Relaxed structures: Fm-3m Cu(111) on Pm-3m TbHg(111)

13 cells of Cu(111) on 3 of TbHg(111), with [3-41] along [1-21]; the film is strained by −0.5% and −0.5% in the plane and +0.3% along its normal. The learned potential PET-MAD placed the film on the substrate, for up to three pairs of terminations. DFT then relaxed up to 6 Å on each side of the interface, with the rest of the substrate held and the rest of the film rigid, and the same atoms of each slab alone.

The strained slab of Fm-3m Cu(111) alone (Cu78), relaxed in r2SCAN+rVV10:
78
Lattice="0 9.05 0 -7.8375 -4.525 0 0 0 24" pbc="T T F"
Cu -7.234 -2.057 6.865
Cu -4.823 -1.361 6.865
Cu -2.411 -0.664 6.865
Cu 0 0.032 6.865
Cu -6.631 0.38 6.865
Cu -4.22 1.076 6.865
Cu -1.808 1.772 6.865
Cu -6.029 2.816 6.865
Cu -3.617 3.513 6.865
Cu -1.206 4.209 6.865
Cu -5.426 5.253 6.865
Cu -3.014 5.949 6.865
Cu -0.603 6.645 6.865
Cu -6.828 -3.456 8.908
Cu -6.225 -1.019 8.908
Cu -3.813 -0.323 8.908
Cu -1.402 0.373 8.908
Cu -5.622 1.417 8.908
Cu -3.21 2.114 8.908
Cu -0.799 2.81 8.908
Cu -7.431 3.158 8.908
Cu -5.019 3.854 8.908
Cu -2.607 4.55 8.908
Cu -0.196 5.246 8.908
Cu -4.416 6.29 8.908
Cu -2.005 6.987 8.908
Cu -5.83 -2.419 10.961
Cu -3.419 -1.723 10.961
Cu -7.639 -0.678 10.961
Cu -5.227 0.018 10.961
Cu -2.816 0.714 10.961
Cu -0.404 1.41 10.961
Cu -7.036 1.758 10.961
Cu -4.624 2.454 10.961
Cu -2.213 3.151 10.961
Cu -6.433 4.195 10.961
Cu -4.021 4.891 10.961
Cu -1.61 5.587 10.961
Cu -1.007 8.024 10.961
Cu -7.253 -2.068 13.018
Cu -4.841 -1.372 13.018
Cu -2.429 -0.676 13.018
Cu -0.018 0.02 13.018
Cu -6.65 0.368 13.018
Cu -4.238 1.064 13.018
Cu -1.827 1.761 13.018
Cu -6.047 2.805 13.018
Cu -3.635 3.501 13.018
Cu -1.224 4.197 13.018
Cu -5.444 5.241 13.018
Cu -3.032 5.938 13.018
Cu -0.621 6.634 13.018
Cu -6.842 -3.459 15.058
Cu -6.239 -1.023 15.058
Cu -3.828 -0.327 15.058
Cu -1.416 0.369 15.058
Cu -5.636 1.414 15.058
Cu -3.225 2.11 15.058
Cu -0.813 2.806 15.058
Cu -7.445 3.154 15.058
Cu -5.033 3.85 15.058
Cu -2.622 4.546 15.058
Cu -0.21 5.243 15.058
Cu -4.431 6.287 15.058
Cu -2.019 6.983 15.058
Cu -5.838 -2.415 17.094
Cu -3.426 -1.719 17.094
Cu -7.646 -0.675 17.094
Cu -5.235 0.021 17.094
Cu -2.823 0.718 17.094
Cu -0.412 1.414 17.094
Cu -7.044 1.762 17.094
Cu -4.632 2.458 17.094
Cu -2.22 3.154 17.094
Cu -6.441 4.198 17.094
Cu -4.029 4.895 17.094
Cu -1.618 5.591 17.094
Cu -1.015 8.027 17.094

The interface (Cu78Hg18Tb18), relaxed in r2SCAN+rVV10:
114
Lattice="0 9.05 0 -7.8375 -4.525 0 0 0 38.4" pbc="T T F"
Hg -2.615 -1.506 7.422
Hg -5.227 3.019 7.422
Hg -0.002 3.019 7.422
Tb -2.612 1.506 8.322
Tb -5.224 6.031 8.322
Tb 0.001 6.031 8.322
Hg -5.228 0 9.245
Hg -0.003 0 9.245
Hg -2.615 4.525 9.245
Tb -5.228 3.013 10.425
Tb -0.003 3.013 10.425
Tb -2.616 7.538 10.425
Hg -5.229 -3.014 11.492
Hg -2.616 1.511 11.492
Hg -0.004 6.036 11.492
Tb -5.225 0 12.527
Tb 0 0 12.527
Tb -2.612 4.525 12.527
Hg -2.612 -1.508 13.594
Hg -5.225 3.017 13.594
Hg 0 3.017 13.594
Tb -5.242 -3.018 14.836
Tb -2.603 1.529 14.837
Tb -0.002 6.034 14.872
Hg -7.789 -4.481 15.562
Hg -5.283 0.061 15.555
Hg -2.648 4.468 15.556
Tb -2.644 -1.487 16.504
Tb -5.202 3.019 16.984
Tb -0.004 3.009 16.98
Hg -5.554 -3.138 18.111
Hg -7.557 1.283 18.101
Hg -2.548 1.874 18.144
Tb -4.816 -0.15 18.566
Tb -2.679 4.998 18.563
Tb -0.343 8.745 18.566
Cu -2.604 -1.496 20.527
Cu -6.223 1.995 20.465
Cu -3.81 2.681 20.499
Cu -5.606 4.428 20.468
Cu -7.409 -2.868 20.609
Cu -6.837 -0.434 20.636
Cu -1.394 3.361 20.622
Cu -4.993 -2.187 20.684
Cu -2.005 0.921 20.681
Cu -0.802 5.84 20.69
Cu -4.396 0.295 21.027
Cu -3.241 5.114 21.032
Cu -0.152 8.227 21.039
Cu -5.216 3.01 22.616
Cu -6.421 -1.831 22.74
Cu -0.964 1.954 22.735
Cu -0.418 4.39 22.747
Cu -4.002 -1.215 22.825
Cu -1.647 -0.448 22.834
Cu -5.871 0.589 22.823
Cu -2.788 3.655 22.813
Cu -6.976 4.799 22.828
Cu -2.153 6.183 22.833
Cu -3.382 1.317 22.869
Cu -7.598 2.283 22.862
Cu -4.656 5.447 22.865
Cu -4.847 1.626 24.843
Cu -0.01 3.007 24.827
Cu -6.621 3.366 24.842
Cu -4.229 4.031 24.837
Cu -6.043 -3.236 24.879
Cu -5.44 -0.82 24.853
Cu -3.037 -0.126 24.873
Cu -0.606 0.573 24.857
Cu -7.256 0.903 24.874
Cu -2.399 2.31 24.877
Cu -1.819 4.745 24.854
Cu -3.616 6.476 24.872
Cu -1.207 7.196 24.879
Cu -7.456 -2.917 26.921
Cu -5.044 -2.22 26.921
Cu -6.853 -0.48 26.921
Cu -4.441 0.216 26.921
Cu -2.03 0.912 26.921
Cu -6.25 1.956 26.921
Cu -3.838 2.653 26.921
Cu -1.427 3.349 26.921
Cu -5.647 4.393 26.921
Cu -3.236 5.089 26.921
Cu -0.824 5.785 26.921
Cu -2.633 7.526 26.921
Cu -0.221 8.222 26.921
Cu -6.442 -1.871 28.96
Cu -4.031 -1.175 28.96
Cu -1.619 -0.479 28.96
Cu -5.84 0.565 28.96
Cu -3.428 1.262 28.96
Cu -1.016 1.958 28.96
Cu -7.648 2.306 28.96
Cu -5.237 3.002 28.96
Cu -2.825 3.698 28.96
Cu -0.413 4.394 28.96
Cu -7.045 4.742 28.96
Cu -4.634 5.438 28.96
Cu -2.222 6.135 28.96
Cu -6.041 -3.263 30.997
Cu -5.438 -0.827 30.997
Cu -3.027 -0.131 30.997
Cu -0.615 0.566 30.997
Cu -7.247 0.914 30.997
Cu -4.835 1.61 30.997
Cu -2.424 2.306 30.997
Cu -0.012 3.002 30.997
Cu -6.644 3.35 30.997
Cu -4.232 4.046 30.997
Cu -1.821 4.742 30.997
Cu -3.629 6.483 30.997
Cu -1.218 7.179 30.997
